Relaxed surfaces of Zr2O (P312)

Miller indices refer to the conventional cell with roughly a = 5.7 Å, c = 10.4 Å. A slab's termination, or an adsorbate's site, needn't be the most stable one. Unless it was free, the lattice is the bulk crystal's, which may come from another functional.

A (0001) slab with H added as an adsorbate (HO12Zr24), relaxed in r2SCAN with the first 26 atoms held:
37
Lattice="5.6539 0 0 0 9.7929 0 0 0 25.4185" pbc="T T F"
O 0.001 -0.001 6.611
O 2.828 4.896 6.611
Zr 4.777 1.593 7.593
Zr 1.887 3.339 7.594
Zr 4.646 4.86 7.593
Zr 1.95 6.49 7.593
Zr 4.714 8.236 7.594
Zr 1.819 9.757 7.593
O 0 3.264 8.803
O 2.827 8.161 8.803
Zr 0.889 1.636 10.117
Zr 3.8 3.308 10.117
Zr 0.965 4.848 10.117
Zr 3.716 6.533 10.117
Zr 0.973 8.205 10.117
Zr 3.792 9.745 10.117
O 0 0 11.459
O 0 3.264 11.459
O 2.827 4.896 11.459
O 2.827 8.161 11.459
Zr 4.765 1.636 12.801
Zr 1.854 3.308 12.801
Zr 4.689 4.848 12.801
Zr 1.938 6.533 12.801
Zr 4.681 8.205 12.801
Zr 1.862 9.745 12.801
O 0.001 3.258 14.123
O 2.824 8.169 14.113
Zr 3.726 0.03 15.317
Zr 1.005 1.654 15.324
Zr 3.746 3.188 15.317
Zr 0.888 4.953 15.328
Zr 3.835 6.55 15.319
Zr 0.942 8.106 15.324
H 5.648 0.001 16.329
O 2.847 1.628 16.316
O 5.637 6.534 16.322

A (0001) slab with H added as an adsorbate (HO12Zr24), relaxed in r2SCAN with the first 26 atoms held:
37
Lattice="5.6539 0 0 0 9.7929 0 0 0 25.4185" pbc="T T F"
O 0.001 -0.001 6.611
O 2.828 4.896 6.611
Zr 4.777 1.593 7.593
Zr 1.887 3.339 7.594
Zr 4.646 4.86 7.593
Zr 1.95 6.49 7.593
Zr 4.714 8.236 7.594
Zr 1.819 9.757 7.593
O 0 3.264 8.803
O 2.827 8.161 8.803
Zr 0.889 1.636 10.117
Zr 3.8 3.308 10.117
Zr 0.965 4.848 10.117
Zr 3.716 6.533 10.117
Zr 0.973 8.205 10.117
Zr 3.792 9.745 10.117
O 0 0 11.459
O 0 3.264 11.459
O 2.827 4.896 11.459
O 2.827 8.161 11.459
Zr 4.765 1.636 12.801
Zr 1.854 3.308 12.801
Zr 4.689 4.848 12.801
Zr 1.938 6.533 12.801
Zr 4.681 8.205 12.801
Zr 1.862 9.745 12.801
O 5.648 3.265 14.098
O 2.833 8.162 14.081
Zr 3.693 0.037 15.336
Zr 0.991 1.67 15.312
Zr 3.762 3.18 15.322
Zr 0.86 4.925 15.316
Zr 3.854 6.591 15.335
Zr 0.968 8.074 15.329
O 2.8 1.625 16.318
O 0.025 6.536 16.326
H 2.829 8.158 16.506

A (0001) slab with H added as an adsorbate (HO12Zr24), relaxed in r2SCAN with the first 26 atoms held:
37
Lattice="5.6539 0 0 0 9.7929 0 0 0 25.4185" pbc="T T F"
O 2.828 1.633 6.603
O 0.001 6.529 6.603
Zr 3.705 0.044 7.597
Zr 1.013 1.666 7.598
Zr 3.764 3.188 7.598
Zr 0.878 4.941 7.597
Zr 3.84 6.563 7.598
Zr 0.937 8.084 7.598
O 0 3.265 8.81
O 2.827 8.161 8.81
Zr 4.765 1.636 10.117
Zr 1.854 3.308 10.117
Zr 4.689 4.848 10.117
Zr 1.938 6.533 10.117
Zr 4.681 8.205 10.117
Zr 1.862 9.745 10.117
O 0 0 11.459
O 0 3.264 11.459
O 2.827 4.896 11.459
O 2.827 8.161 11.459
Zr 0.889 1.636 12.801
Zr 3.8 3.308 12.801
Zr 0.965 4.848 12.801
Zr 3.716 6.533 12.801
Zr 0.973 8.205 12.801
Zr 3.792 9.745 12.801
O 0.005 3.263 14.107
O 2.823 8.16 14.086
Zr 4.796 1.606 15.325
Zr 1.89 3.346 15.329
Zr 4.666 4.855 15.321
Zr 1.963 6.493 15.347
Zr 4.681 8.243 15.342
Zr 1.805 9.73 15.346
O 2.853 4.897 16.315
O 5.631 9.788 16.323
H 2.824 8.161 16.507
